Relaxed structures: amorphous SiO2/HfO2 with an oxide layer of 75% Ho and 25% Ga

Each slab has the added oxide between SiO2 below and HfO2 above. Learned potentials melted, quenched and relaxed it. DFT then relaxed only its middle, for up to 12 steps.

A slab (Ga2Hf24Ho6O108Si24), relaxed in r2SCAN:
164
Lattice="10.5 0 0 0 10.5 0 0 0 29" pbc="T T F"
O 4.412 6.795 5.271
O 7.144 5.593 5.372
O 6.762 8.245 5.41
O 9.366 8.758 5.419
O 7.743 0.365 5.605
O 1.712 7.989 5.601
O 1.966 5.513 5.807
Si 6.051 6.814 5.786
O 9.973 4.476 5.853
Si 2.872 6.86 5.991
Si 7.913 9.271 5.999
O 7.751 3.126 6.15
Si 8.308 4.665 6.176
Si 0.274 8.526 6.239
O 5.55 1.588 6.28
Si 7.18 1.645 6.48
Si 0.908 4.649 6.713
O 0.64 10.018 6.73
O 3.124 0.401 6.831
O 1.903 3.441 7.236
Si 4.538 0.977 7.398
O 5.881 6.712 7.398
O 10.245 7.582 7.438
O 8.402 5.485 7.573
O 3.268 7.054 7.569
O 7.734 9.245 7.648
Si 1.796 0.036 7.701
O 4.245 4.676 7.773
O 7.498 1.3 8.058
O 0.429 5.288 8.145
Si 3.195 3.532 8.248
Si 4.544 6.226 8.156
Si 9.655 6.299 8.223
O 5.365 10.351 8.249
O 4.045 2.17 8.356
O 1.057 1.199 8.596
Si 6.973 10.341 8.607
O 2.264 9.379 8.746
O 4.79 6.432 9.744
O 9.329 6.781 9.678
O 2.798 3.871 9.774
Si 0.357 1.279 10.037
O 9.258 1.307 10.189
O 7.249 10.187 10.174
Si 2.156 9.337 10.386
O 1.024 0.011 10.871
O 0.826 2.571 10.871
O 7.125 6.817 10.998
O 3.586 9.915 10.957
Si 7.98 0.819 11.129
Si 8.707 6.614 11.13
Si 2.144 3.52 11.198
Si 5.537 6.536 11.184
O 1.846 7.995 11.15
O 6.949 1.873 11.718
O 9.106 5.14 11.691
O 4.979 7.848 12.002
O 9.427 7.81 11.972
O 1.792 4.797 12.078
O 2.959 2.482 12.221
O 5.336 5.319 12.207
O 8.779 0.019 12.32
Si 4.263 9.272 12.284
Ho 5.097 2.061 12.902
Si 9.271 9.102 12.952
O 5.209 10.388 12.973
Ho 0.841 1.124 13.122
Si 9.54 4.498 13.113
Ho 1.582 7.444 13.23
O 10.405 3.156 13.324
O 3.215 9.061 13.541
O 0.239 9.459 13.509
O 8.086 4.267 13.891
O 10.334 5.743 13.875
O 8.167 8.559 13.988
Ho 2.132 4.027 14.121
Ho 5.037 5.867 14.237
O 3.021 6.111 14.193
O 4.362 3.709 14.37
O 1.828 1.713 14.852
Ga 4.467 9.89 14.899
O 5.744 8.495 15.102
O 4.898 1.228 15.16
Si 7.337 8.83 15.346
Si 7.809 3.908 15.437
O 1.049 7.641 15.56
O 7.889 2.384 15.886
O 6.284 4.434 15.887
Hf 10.293 6.11 15.876
O 7.624 10.309 15.901
Ga 4.773 2.895 16.007
O 1.142 4.697 15.986
O 3.273 9.605 16.333
O 8.681 4.881 16.41
O 7.909 7.716 16.403
Ho 2.094 1.129 16.921
O 3.31 3.147 17.194
Hf 2.172 8.188 17.178
Hf 7.346 1.104 17.383
O 2.96 6.259 17.63
O 5.767 2.586 17.655
O 0.966 9.73 17.718
O 0.759 2.712 17.842
O 0.404 6.343 17.804
O 5.676 6.342 17.822
Hf 1.79 4.542 17.948
Hf 6.917 4.565 18.038
O 6.214 9.802 18.025
Hf 7.053 7.866 18.247
O 8.961 0.723 18.496
O 8.155 3.128 18.629
O 3.463 0.945 18.799
O 8.02 6.022 18.85
O 3.429 8.323 18.949
O 8.772 8.37 19.135
Hf 4.257 6.369 19.24
Hf 9.936 2.605 19.296
Hf 4.432 2.709 19.286
Hf 10.229 9.805 19.289
Hf 4.685 9.912 19.364
O 3.219 4.466 19.465
Hf 9.844 6.524 19.452
O 5.769 4.454 19.714
O 0.329 4.557 19.7
O 0.587 1.026 19.93
O 5.761 1.151 19.913
O 0.663 8.028 19.896
O 5.771 7.986 19.885
O 4.607 2.798 21.501
O 9.861 2.796 21.477
O 4.606 6.297 21.5
O 9.859 6.295 21.477
O 4.606 9.796 21.501
O 9.859 9.796 21.477
O 1.889 2.79 21.686
O 7.134 2.799 21.685
O 1.887 6.292 21.684
O 7.133 6.296 21.685
O 1.888 9.792 21.687
O 7.131 9.797 21.687
Hf 0.774 1.041 21.965
Hf 6.018 1.048 21.982
Hf 0.774 4.541 21.962
Hf 6.018 4.547 21.983
Hf 0.773 8.042 21.962
Hf 6.018 8.046 21.983
Hf 3.354 2.79 23.084
Hf 8.611 2.796 23.065
Hf 3.353 6.291 23.082
Hf 8.611 6.295 23.065
Hf 3.354 9.791 23.084
Hf 8.61 9.796 23.065
O 9.901 1.046 23.433
O 9.904 4.543 23.433
O 9.903 8.046 23.432
O 2.205 1.041 23.505
O 4.649 1.045 23.457
O 7.463 1.049 23.5
O 2.206 4.541 23.5
O 4.649 4.545 23.458
O 7.464 4.548 23.501
O 2.206 8.04 23.5
O 4.649 8.043 23.457
O 7.464 8.046 23.499

A slab (Ga2Hf24Ho6O108Si24), relaxed in r2SCAN:
164
Lattice="10.5 0 0 0 10.5 0 0 0 29" pbc="T T F"
O 4.008 6.889 5.318
O 1.86 5.415 5.444
O 0.987 2.714 5.456
O 1.375 8.033 5.502
O 0.278 0.039 5.648
O 5.607 4.732 5.688
O 6.736 7.254 5.703
Si 2.464 6.873 5.915
O 9.162 8.438 5.856
O 5.872 1.86 6.039
Si 5.41 6.345 6.012
Si 0.933 4.253 6.077
O 9.908 4.815 6.183
Si 0.179 8.973 6.155
Si 1.073 1.298 6.307
O 6.916 9.828 6.301
O 2.594 0.757 6.529
Si 6.163 3.413 6.505
O 7.766 3.491 6.524
Si 7.649 8.38 6.493
Si 6.219 0.589 7.036
Si 8.824 4.387 7.323
O 2.664 7.051 7.534
O 1.383 4.031 7.607
O 5.21 6.527 7.611
O 4.829 0.07 7.732
O 0.527 1.597 7.837
O 0.377 8.959 7.753
Si 3.307 0.58 7.984
O 5.564 3.476 8.006
O 8.032 5.595 8.003
O 7.292 1.156 8.148
O 7.77 8.082 8.104
Si 3.836 6.4 8.461
O 3.392 2.081 8.606
Si 0.557 3.048 8.586
O 9.531 3.603 8.564
O 3.46 4.846 8.584
Si 4.21 3.451 8.87
O 2.446 10.055 8.946
Si 8.177 6.818 9.008
Si 0.561 9.786 9.217
O 9.447 10.275 9.203
Si 8.106 0.627 9.494
O 9.694 6.718 9.6
O 3.771 7.283 9.816
O 1.075 3.049 10.081
O 7.057 6.691 10.175
O 7.041 10.137 10.254
O 4.604 3.422 10.409
O 0.824 8.549 10.392
O 0.873 0.44 10.571
O 8.444 1.805 10.564
Si 0.271 7.051 10.779
O 1.685 6.153 10.933
Si 1.104 1.9 11.219
Si 3.241 6.689 11.235
Si 6.157 6.928 11.47
Ho 2.713 9.911 11.512
O 4.813 0.419 11.571
O 4.784 5.97 11.604
O 5.668 8.443 11.632
Si 6.168 9.996 11.583
O 2.608 1.829 11.836
Ga 4.614 2.321 11.816
O 9.841 6.909 12.129
O 0.145 2.349 12.44
Hf 8.46 2.596 12.375
O 6.483 2.972 12.366
O 3.039 7.777 12.401
O 7.115 6.399 12.715
O 8.82 4.515 12.778
O 7.027 10.256 12.902
Si 8.774 6.093 13.076
O 4.107 3.437 13.245
Hf 5.661 4.62 13.427
O 1.99 10.225 13.396
Ho 2.014 3.139 13.817
O 8.233 1.56 14.116
O 1.842 5.332 14.054
O 4.593 6.176 14.214
Ga 2.823 6.916 14.204
Si 7.093 0.355 14.436
O 8.989 6.481 14.634
O 1.231 7.995 14.648
Si 1.361 9.649 14.758
O 5.574 0.662 14.939
O 0.083 0.038 15.194
O 0.365 3.399 15.229
O 6.21 4.468 15.244
O 7.801 9.85 15.448
O 2.918 2.143 15.644
Ho 0.465 5.903 15.664
Hf 9.813 1.857 15.764
O 2.499 9.807 15.95
O 3.101 6.838 16.117
Hf 5.019 5.785 16.241
Ho 8.194 8.008 16.301
Hf 4.087 0.579 16.353
O 8.207 2.74 16.449
O 6.097 7.417 16.852
O 3.835 4.389 17.131
O 10.336 7.687 17.179
Hf 2.232 3.063 17.34
O 0.296 1.913 17.531
O 1.014 4.779 17.497
Ho 2.41 8.163 17.535
O 5.48 1.621 17.581
O 4.303 9.337 17.663
Hf 6.866 3.052 17.795
O 6.144 4.95 17.937
O 3.006 1.287 18.123
O 7.794 8.75 18.376
Hf 5.848 8.539 18.733
O 2.977 6.391 18.916
O 8.065 2.183 19.072
O 2.891 3.688 19.333
Hf 4.541 5.058 19.254
Ho 9.715 8.505 19.274
Hf 4.484 1.513 19.434
Hf 9.911 1.757 19.378
Hf 1.372 5.175 19.405
O 5.514 3.229 19.795
O 5.54 6.876 19.783
O 0.117 10.385 19.751
O 5.532 10.351 19.829
O 0.335 3.415 19.894
O 0.415 6.841 19.881
O 4.264 1.594 21.52
O 9.514 1.597 21.509
O 4.264 5.093 21.52
O 9.518 5.099 21.506
O 4.26 8.601 21.521
O 9.514 8.608 21.506
O 1.546 1.598 21.712
O 6.792 1.595 21.714
O 1.546 5.096 21.708
O 6.792 5.098 21.706
O 1.543 8.6 21.713
O 6.79 8.598 21.707
Hf 0.431 3.346 21.991
Hf 5.679 3.346 22
Hf 0.433 6.847 21.989
Hf 5.678 6.847 22.001
Hf 5.675 10.347 22.003
Hf 0.429 10.35 21.994
Hf 3.015 1.595 23.106
Hf 8.269 1.596 23.097
Hf 3.015 5.093 23.104
Hf 8.268 5.098 23.091
Hf 3.014 8.597 23.107
Hf 8.267 8.598 23.092
O 1.867 3.347 23.527
O 4.312 3.343 23.476
O 9.562 3.349 23.462
O 7.123 3.351 23.522
O 1.87 6.844 23.522
O 4.313 6.846 23.477
O 7.124 6.849 23.52
O 9.565 6.85 23.459
O 1.868 10.348 23.527
O 4.311 10.346 23.482
O 7.122 10.345 23.525
O 9.563 10.35 23.469

A slab (Ga2Hf24Ho6O108Si24), relaxed in r2SCAN:
164
Lattice="10.5 0 0 0 10.5 0 0 0 29" pbc="T T F"
O 7.545 0.778 5.188
O 10.329 0.141 5.304
O 1.851 8.677 5.415
O 4.796 1.503 5.531
O 2.401 5.958 5.633
O 2.276 0.732 5.681
O 6.737 3.185 5.699
Si 8.825 0.057 5.916
Si 6.364 1.635 5.944
O 4.416 7.71 5.917
O 8.548 8.969 5.911
Si 1.202 10.078 6.009
O 6.147 5.694 6.111
Si 2.773 7.508 6.069
O 2.776 3.269 6.191
Si 3.366 1.736 6.298
O 0.393 4.509 6.647
Si 2.027 4.667 6.601
Si 6.69 4.343 6.812
O 9.346 6.672 6.852
Si 5.548 6.995 6.873
Si 8.456 7.984 7.177
O 8.913 0.657 7.448
O 8.212 4.478 7.355
O 6.854 7.806 7.385
O 6.475 1.238 7.527
Si 9.656 5.201 7.463
O 0.888 9.844 7.599
O 2.497 7.604 7.668
O 3.584 1.217 7.814
O 5.593 3.934 7.954
O 2.55 5.073 8.089
O 4.798 6.534 8.233
Si 7.773 1.135 8.51
O 9.142 8.653 8.481
Si 3.217 6.475 8.579
Si 0.05 9.358 8.902
O 10.115 5.268 9.01
O 8.33 2.482 9.181
Si 3.822 1.246 9.395
Si 5.385 3.662 9.561
O 7.47 0.108 9.73
O 5.21 2.049 9.727
O 3.915 10.229 9.93
O 2.655 2.069 10.148
O 3.138 6.828 10.136
O 4.035 4.295 10.188
O 0.41 9.662 10.349
O 6.705 4.125 10.369
Si 7.985 3.16 10.638
O 1.369 4.227 10.581
Si 10.443 4.944 10.555
Si 2.762 3.504 10.937
O 9.252 4.001 11.132
Si 7.205 0.379 11.336
O 0.052 6.377 11.308
Si 4.134 9.98 11.539
O 7.581 1.937 11.62
Si 3.74 6.841 11.649
O 5.685 0.009 11.773
O 4.272 8.383 11.878
O 8.289 9.939 12.153
O 2.898 0.011 12.364
O 3.017 3.411 12.496
O 4.913 6.146 12.505
O 2.462 6.393 12.525
Ho 0.162 9.82 12.651
Si 0.826 6.398 12.762
O 0.436 1.094 13.509
O 0.527 5.035 13.494
O 0.616 7.79 13.517
O 7.06 8.046 13.563
Ga 5.309 7.762 13.696
Si 7.878 9.408 13.736
Ho 2.42 1.642 13.798
O 6.989 0.178 14.199
O 4.625 1.659 14.193
Ho 3.519 5.067 14.324
O 9.28 9.261 14.468
O 4.706 9.434 14.609
Si 5.462 0.382 14.701
O 4.384 6.989 15.06
O 2.505 3.366 15.194
Ho 0.389 4.253 15.465
O 5.059 4.25 15.699
Ho 0.113 7.769 15.763
O 1.805 5.862 15.878
O 9.458 5.827 15.962
Ga 3.635 8.298 16.134
O 5.619 0.889 16.221
O 2.674 1.074 16.188
O 1.934 8.933 16.213
Hf 4.149 2.552 16.261
Hf 1.712 0.13 17.625
O 0.079 1.431 17.636
Ho 5.583 5.443 17.614
O 3.7 6.865 17.607
O 4.128 9.371 17.645
O 3.511 4.133 17.743
O 0.36 4.224 17.722
O 7.512 4.212 17.727
O 7.324 6.796 17.669
O 10.422 9.399 17.692
O 0.33 6.844 17.846
Hf 8.994 5.658 17.93
O 7.394 9.484 17.852
Hf 2.032 5.67 17.985
Hf 5.705 0.136 18.085
O 4.57 1.809 18.25
Hf 8.976 0.341 18.358
O 7.219 1.466 18.357
O 2.076 1.769 19.153
Hf 0.361 2.895 19.267
Hf 7.266 8.036 19.313
Hf 3.821 8.121 19.334
Hf 3.63 3.072 19.44
Hf 7.491 3.143 19.387
Hf 0.304 8.177 19.373
O 5.505 7.014 19.492
O 9.029 7.058 19.544
O 2.008 9.566 19.527
O 2.1 7.015 19.596
O 9.19 1.836 19.731
O 5.574 4.052 19.715
O 1.984 4.329 19.822
O 9.131 4.371 19.773
O 5.525 9.619 19.854
O 9.108 9.588 19.892
O 0.313 3.17 21.49
O 3.814 3.169 21.487
O 7.316 3.171 21.485
O 0.306 8.421 21.482
O 3.815 8.419 21.482
O 7.325 8.421 21.482
O 0.313 0.448 21.677
O 3.814 0.445 21.678
O 7.316 0.448 21.674
O 0.311 5.695 21.678
O 3.813 5.694 21.679
O 7.314 5.697 21.674
Hf 2.061 4.58 21.972
Hf 5.564 4.581 21.969
Hf 9.062 4.579 21.97
Hf 2.061 9.834 21.965
Hf 5.567 9.832 21.964
Hf 9.064 9.829 21.967
Hf 0.313 1.914 23.072
Hf 3.814 1.916 23.069
Hf 7.316 1.915 23.067
Hf 0.31 7.168 23.066
Hf 3.814 7.167 23.066
Hf 7.316 7.167 23.065
O 2.064 3.209 23.445
O 5.565 3.209 23.44
O 9.06 3.207 23.444
O 2.06 8.46 23.434
O 5.566 8.459 23.434
O 9.064 8.458 23.445
O 2.063 0.768 23.493
O 5.565 0.767 23.492
O 9.064 0.764 23.495
O 2.062 6.02 23.494
O 5.564 6.019 23.492
O 9.061 6.015 23.494

A slab (Ga2Hf24Ho6O108Si24), relaxed in r2SCAN:
164
Lattice="10.5 0 0 0 10.5 0 0 0 29" pbc="T T F"
O 3.939 5.173 5.309
O 6.318 6.711 5.286
O 1.421 1.264 5.54
O 8.316 8.392 5.465
O 9.181 1.003 5.606
O 1.202 4.577 5.605
O 3.978 0.631 5.741
O 0.269 9.429 5.741
O 8.992 4.563 5.803
O 10.44 6.802 5.813
O 5.67 9.144 5.773
O 6.534 1.057 5.965
Si 5.37 5.598 5.978
Si 6.825 8.054 6.048
Si 0.126 0.5 6.124
O 6.305 4.277 6.135
Si 2.709 4.539 6.197
Si 9.786 8.22 6.171
Si 10.389 5.257 6.285
Si 5.329 0.082 6.416
Si 2.78 1.459 6.409
O 3.137 3.019 6.494
Si 7.97 1.132 6.688
Si 7.769 4.099 6.793
O 8.038 2.604 7.323
O 4.993 6.322 7.379
O 2.613 5.385 7.581
O 0.086 0.824 7.736
O 7.034 8.044 7.677
O 9.595 8.329 7.787
O 8.042 10.459 7.8
O 2.591 0.856 7.91
O 10.423 5.112 7.92
O 5.168 0.045 8.039
O 7.86 4.992 8.143
Si 3.793 6.082 8.422
Si 8.206 8.943 8.365
Si 1.27 0.757 8.837
O 3.08 7.51 8.889
Si 9.235 4.966 9.012
O 1.264 9.691 9.379
Si 4.903 0.046 9.643
O 4.341 5.345 9.732
O 9.49 3.588 9.828
O 1.152 1.958 9.874
Si 2.466 8.668 9.851
O 8.382 9.013 9.927
O 9.188 6.206 10.065
O 3.606 9.758 10.134
O 4.71 1.529 10.308
O 6.017 9.69 10.447
Si 10.417 2.604 10.715
O 7.162 1.697 11.038
Si 7.331 9.116 11.146
O 9.624 1.334 11.293
Si 4.442 4.848 11.266
O 2.02 7.962 11.262
O 5.76 3.861 11.366
Si 5.675 2.209 11.456
Si 8.953 6.932 11.483
O 3.085 4.004 11.568
O 7.397 7.551 11.669
O 9.989 8.136 11.762
O 0.537 3.445 11.915
Si 8.251 1.133 12.092
Si 0.932 8.697 12.3
O 7.878 10.075 12.298
O 4.731 5.987 12.381
O 1.38 10.203 12.522
Si 1.884 3.886 12.682
O 8.935 5.869 12.707
O 5.213 1.76 12.948
Ho 3.198 0.645 13.317
O 1.54 5.37 13.28
O 8.129 1.925 13.45
O 4.116 9.157 13.481
Ho 6.737 5.781 13.579
Ho 3.262 7.016 13.726
O 1.083 7.88 13.721
O 2.324 2.808 13.813
Hf 10.295 5.973 14.338
Hf 6.678 2.043 14.757
O 6.678 4.055 14.828
O 5.738 7.327 14.822
O 6.508 0.04 15.146
O 9.884 9.91 15.137
O 10.409 4.252 15.231
O 3.255 5.466 15.326
O 8.261 6.177 15.252
Hf 4.949 9.291 15.311
O 3.628 0.441 15.411
O 3.066 8.044 15.669
Hf 0.836 8.917 15.696
Ho 1.999 3.758 15.856
O 0.308 6.983 15.947
O 8.026 2.064 16.226
Ga 6.815 6.941 16.362
Ho 8.494 4.209 16.542
Ho 8.336 10.37 16.538
Hf 3.465 6.549 17.009
O 6.978 8.653 17.035
O 5.148 1.903 17.233
O 5.378 5.95 17.224
O 1.765 9.911 17.158
O 2.058 2.157 17.35
O 4.555 9.321 17.424
O 9.982 8.837 17.493
Hf 3.542 0.629 17.557
O 2.493 4.915 17.744
O 10.127 5.287 17.721
Ga 9.527 7.056 17.716
O 7.822 6.344 17.908
O 7.441 3.74 18.437
O 2.2 7.393 18.468
O 7.388 0.308 18.562
Hf 6.316 2.07 18.815
Hf 6.045 9.228 18.835
Hf 1.097 9.129 18.918
Hf 6.275 5.393 19.006
Hf 1.084 5.546 18.998
Hf 1.061 1.824 19.081
O 2.417 0.34 19.311
O 10.318 0.334 19.387
O 5.002 0.398 19.443
O 0.331 3.68 19.504
O 5.128 3.806 19.497
O 5.433 7.32 19.471
O 10.366 7.304 19.477
O 1.124 2.045 21.107
O 6.374 2.046 21.109
O 1.124 5.555 21.105
O 6.375 5.551 21.109
O 1.126 9.052 21.106
O 6.375 9.052 21.109
O 3.847 2.055 21.303
O 9.096 2.056 21.303
O 3.847 5.555 21.304
O 9.096 5.555 21.301
O 3.847 9.054 21.302
O 9.098 9.053 21.302
Hf 4.963 0.305 21.592
Hf 10.213 0.305 21.59
Hf 4.961 3.805 21.596
Hf 10.21 3.806 21.592
Hf 4.962 7.306 21.593
Hf 10.213 7.305 21.59
Hf 2.376 2.052 22.692
Hf 7.627 2.052 22.693
Hf 2.376 5.554 22.691
Hf 7.627 5.554 22.694
Hf 2.376 9.053 22.691
Hf 7.628 9.053 22.693
O 1.083 0.304 23.063
O 3.524 0.304 23.116
O 6.334 0.305 23.065
O 8.775 0.303 23.116
O 1.084 3.806 23.061
O 3.524 3.804 23.119
O 6.334 3.804 23.067
O 8.775 3.806 23.119
O 1.083 7.306 23.063
O 3.524 7.304 23.117
O 6.334 7.308 23.065
O 8.776 7.302 23.117

A slab (Ga2Hf24Ho6O108Si24), relaxed in r2SCAN:
164
Lattice="10.5 0 0 0 10.5 0 0 0 29" pbc="T T F"
O 1.486 5.811 5.131
O 1.448 0.438 5.425
O 2.027 2.975 5.387
O 0.643 8.482 5.487
O 9.312 0.175 5.806
O 3.98 1.221 5.802
Si 1.259 4.335 5.844
O 10.128 4.132 5.884
O 6.756 0.891 5.968
Si 1.515 7.2 6.04
O 5.111 9.277 6.048
Si 0.287 9.986 6.047
Si 2.407 1.551 6.12
O 3.102 7.544 6.254
Si 5.26 0.381 6.373
Si 8.188 0.898 6.78
Si 4.492 8.036 6.932
O 8.543 2.497 7.106
Si 9.067 4.085 7.139
O 7.865 5.227 7.06
O 5.612 6.841 7.127
O 1.867 4.511 7.347
O 0.76 6.857 7.446
O 0.387 9.993 7.67
O 2.063 1.444 7.751
Si 6.961 6.324 7.926
O 5.217 0.581 7.973
O 8.077 10.421 8.125
Si 0.943 5.465 8.267
O 10.018 4.666 8.39
O 7.754 7.709 8.359
O 4.125 8.691 8.388
Si 0.948 0.635 8.671
O 10.248 1.653 9.136
Si 7.736 9.171 9.067
Si 4.861 9.972 9.082
O 6.779 5.487 9.348
O 1.558 5.754 9.735
O 6.266 9.419 9.683
O 1.47 0.008 10.045
O 8.5 3.489 10.162
O 8.864 9.18 10.214
O 3.981 10.414 10.327
Si 9.888 2.605 10.426
Si 7.265 4.472 10.526
O 0.729 3.5 10.588
O 3.352 3.937 10.572
Si 1.877 4.568 10.835
O 5.988 3.576 10.985
Si 2.617 9.869 10.996
O 2.468 8.331 11.252
Si 4.491 3.431 11.598
O 9.76 1.837 11.81
Si 8.703 9.269 11.821
O 7.601 5.267 11.941
O 4.322 1.875 12.001
O 7.772 0.026 12.236
O 7.874 7.919 12.223
O 1.802 5.239 12.286
Ho 0.951 7.322 12.341
O 10.214 9.284 12.432
O 2.465 0.111 12.5
Si 8.115 6.511 12.94
O 4.449 4.203 13.026
Si 3.339 1.36 13.178
Ho 0.303 0.871 13.281
O 9.656 6.32 13.308
O 2.142 2.383 13.512
Si 7.542 0.509 13.779
Ho 6.45 4.064 13.862
O 7.232 2.074 14.027
O 7.158 6.268 14.242
Ho 2.42 4.497 14.306
O 1.639 7.109 14.297
O 6.381 10.046 14.381
O 8.945 0.113 14.497
O 4.16 0.984 14.5
O 0.184 4.067 14.875
O 3.957 5.852 15.192
Si 5.103 10.423 15.334
O 0.259 1.309 15.544
O 4.268 9.056 15.452
Ho 10.339 6.212 15.577
O 9.126 8.123 15.635
Hf 2.974 7.59 15.743
O 5.899 3.831 15.861
Si 0.295 2.884 16
Hf 9.905 9.893 16.212
Hf 7.381 7.058 16.257
O 1.345 9.152 16.259
O 1.872 3.111 16.443
Ga 4.887 5.152 16.626
O 8.386 5.494 16.585
O 1.808 5.998 16.555
O 5.715 0.557 16.689
Ho 7.011 2.35 17.109
O 9.617 3.091 17.133
O 5.591 6.795 17.142
O 8.351 0.55 17.577
O 3.147 7.883 17.833
O 3.157 0.772 17.948
O 7.942 8.132 17.921
O 4.026 4.291 18.031
O 10.176 6.338 17.998
O 10.361 9.771 18.202
Hf 1.923 9.591 18.283
Hf 2.248 2.803 18.396
O 7.087 4.189 18.428
Ga 7.282 9.763 18.401
Hf 1.687 6.175 18.529
Hf 9.047 4.575 18.621
O 1.027 4.297 18.927
O 5.959 2.048 19.035
O 0.974 1.391 19.056
O 5.675 9.47 19.146
O 1.026 7.952 19.329
Hf 4.53 0.71 19.398
Hf 9.619 0.971 19.401
Hf 4.645 7.577 19.399
Hf 9.522 7.816 19.355
Hf 5.366 4.121 19.569
O 8.789 2.699 19.772
O 5.765 6.058 19.76
O 3.57 2.59 19.934
O 8.637 6.103 19.935
O 3.161 6.236 19.929
O 3.243 9.536 19.92
O 8.508 9.681 19.929
O 9.785 0.843 21.546
O 9.787 4.341 21.55
O 4.538 0.834 21.558
O 4.542 4.336 21.556
O 4.542 7.828 21.561
O 9.789 7.838 21.551
O 2.011 0.829 21.742
O 2.012 4.328 21.744
O 2.016 7.827 21.749
O 7.258 0.844 21.75
O 7.26 4.346 21.755
O 7.26 7.84 21.753
Hf 3.128 2.58 22.035
Hf 8.373 2.593 22.035
Hf 3.13 6.077 22.039
Hf 8.375 6.092 22.039
Hf 3.128 9.58 22.041
Hf 8.373 9.593 22.033
Hf 0.538 0.831 23.13
Hf 5.789 0.839 23.144
Hf 0.539 4.329 23.134
Hf 5.789 4.339 23.146
Hf 0.54 7.829 23.135
Hf 5.791 7.836 23.148
O 4.495 2.588 23.513
O 9.746 2.589 23.506
O 4.492 6.08 23.521
O 9.743 6.087 23.512
O 4.492 9.586 23.519
O 9.742 9.592 23.504
O 1.687 2.577 23.557
O 6.938 2.59 23.566
O 1.684 6.076 23.558
O 6.937 6.092 23.572
O 1.683 9.579 23.558
O 6.935 9.59 23.563

A slab (Ga2Hf24Ho6O108Si24), relaxed in r2SCAN:
164
Lattice="10.5 0 0 0 10.5 0 0 0 29" pbc="T T F"
O 1.109 0.936 5.24
O 3.78 10.468 5.162
O 6.567 9.819 5.421
O 9.047 0.356 5.451
O 8.426 7.992 5.579
Si 2.573 0.771 5.921
Si 8.095 9.594 5.953
Si 10.237 1.318 6.075
O 10.096 2.97 6.086
O 6.473 6.124 6.077
Si 5.128 10.182 6.086
O 3.135 2.263 6.26
O 8.878 5.301 6.325
Si 7.968 6.648 6.435
O 5.051 3.951 6.605
O 5.435 1.147 6.768
Si 9.962 4.317 7.048
O 4.681 8.892 6.971
Si 4.541 2.48 7.056
Si 5.628 5.337 7.228
O 0.673 5.413 7.327
O 2.347 10.496 7.357
O 10.433 0.871 7.63
O 8.275 9.634 7.565
O 2.32 7.533 7.746
O 4.578 6.407 7.836
O 7.896 7.128 8.004
Si 3.906 7.888 7.985
Si 0.96 6.769 8.221
O 10.276 7.886 8.209
O 6.603 4.826 8.427
Si 1.273 0.52 8.461
O 9.624 3.639 8.495
Si 8.754 8.41 8.517
O 4.354 2.448 8.662
O 1.867 1.859 9.226
O 3.899 8.457 9.512
O 0.567 5.908 9.645
O 1.42 9.825 9.583
Si 9.983 4.635 9.833
Si 3.384 1.977 9.872
Si 7.073 4.349 9.874
O 7.205 2.77 9.959
O 8.526 8.763 10.059
O 8.479 5.111 10.286
Si 2.864 9.529 10.301
O 3.647 0.444 10.425
O 5.783 4.847 10.814
O 3.696 3.055 11.042
O 0.137 3.699 10.97
O 6.346 7.921 11.322
O 6.898 10.492 11.296
Si 7.541 9.019 11.38
Ga 7.253 1.736 11.462
Ho 4.618 6.952 11.555
O 2.675 8.622 11.622
Si 4.965 3.776 11.834
O 8.974 1.852 12.098
Si 10.183 2.854 12.264
O 5.972 2.701 12.444
O 1.018 2.067 12.82
O 4.399 4.959 12.799
O 8.365 8.792 12.765
O 0.571 9.908 13.26
O 9.79 4.002 13.407
O 4.054 7.6 13.553
Si 1.306 0.783 13.749
Hf 2.471 8.788 13.652
O 2.841 0.216 13.776
Ho 9.499 8.989 14.427
O 9.565 6.585 14.623
O 2.208 5.487 14.847
Ho 4.343 5.766 14.838
O 6.564 6.682 14.818
Si 9.29 3.751 14.887
O 8.659 2.278 14.991
O 1.192 8.097 15.112
O 0.736 1.026 15.265
Si 8.077 6.382 15.273
O 6.041 1.915 15.351
O 7.756 10.343 15.481
O 8.173 4.742 15.623
Si 7.519 1.421 15.745
Hf 0.889 6.276 15.862
O 4.162 3.702 15.962
O 0.021 3.899 15.996
Ho 6.17 8.666 16.095
O 3.793 0.886 16.236
Si 4.705 2.208 16.202
O 4.266 7.594 16.247
O 8.224 7.68 16.309
Ga 0.844 2.269 16.515
O 7.683 1.822 17.339
O 2.166 6.034 17.635
O 2.17 2.318 17.793
O 10.119 6.049 17.817
O 4.949 2.279 17.898
O 10.13 2.052 17.971
Ho 8.786 4.117 18
O 2.327 9.316 17.985
O 4.908 9.4 17.958
Ho 3.505 4.188 18.134
O 7.548 5.896 18.094
O 7.453 9.301 18.055
O 10.01 9.322 18.092
Hf 3.444 0.467 18.212
O 4.824 5.893 18.16
Hf 3.57 7.605 18.155
Hf 8.755 0.424 18.448
Hf 8.652 7.581 18.407
O 7.225 3.853 19.484
Hf 0.858 5.877 19.496
Hf 6.028 2.308 19.639
Hf 0.881 2.387 19.609
Hf 6.174 5.746 19.578
Hf 0.935 9.298 19.552
Hf 6.081 9.313 19.627
O 1.963 0.631 19.707
O 1.945 4.145 19.657
O 1.998 7.533 19.724
O 7.247 0.65 19.785
O 9.953 4.084 19.903
O 7.223 7.585 19.891
O 4.657 0.571 19.976
O 4.74 3.998 20.037
O 9.965 7.538 20.021
O 4.682 7.706 19.982
O 9.947 0.586 20.067
O 0.588 2.328 21.682
O 5.841 2.329 21.688
O 0.591 5.824 21.68
O 5.84 5.83 21.688
O 0.59 9.325 21.682
O 5.844 9.325 21.686
O 3.316 2.331 21.884
O 8.561 2.329 21.875
O 3.314 5.832 21.882
O 8.563 5.832 21.875
O 3.313 9.333 21.884
O 8.565 9.329 21.876
Hf 4.429 0.581 22.175
Hf 9.678 0.581 22.164
Hf 4.43 4.083 22.172
Hf 9.678 4.08 22.162
Hf 4.428 7.583 22.174
Hf 9.68 7.58 22.163
Hf 1.842 2.33 23.268
Hf 7.095 2.328 23.27
Hf 1.841 5.828 23.268
Hf 7.097 5.83 23.269
Hf 1.84 9.329 23.269
Hf 7.097 9.327 23.27
O 0.549 0.58 23.637
O 5.803 0.579 23.644
O 0.548 4.081 23.636
O 5.802 4.083 23.645
O 0.548 7.58 23.637
O 5.801 7.585 23.644
O 2.989 0.581 23.699
O 8.245 0.579 23.691
O 2.99 4.08 23.696
O 8.243 4.08 23.688
O 2.988 7.58 23.697
O 8.245 7.578 23.693
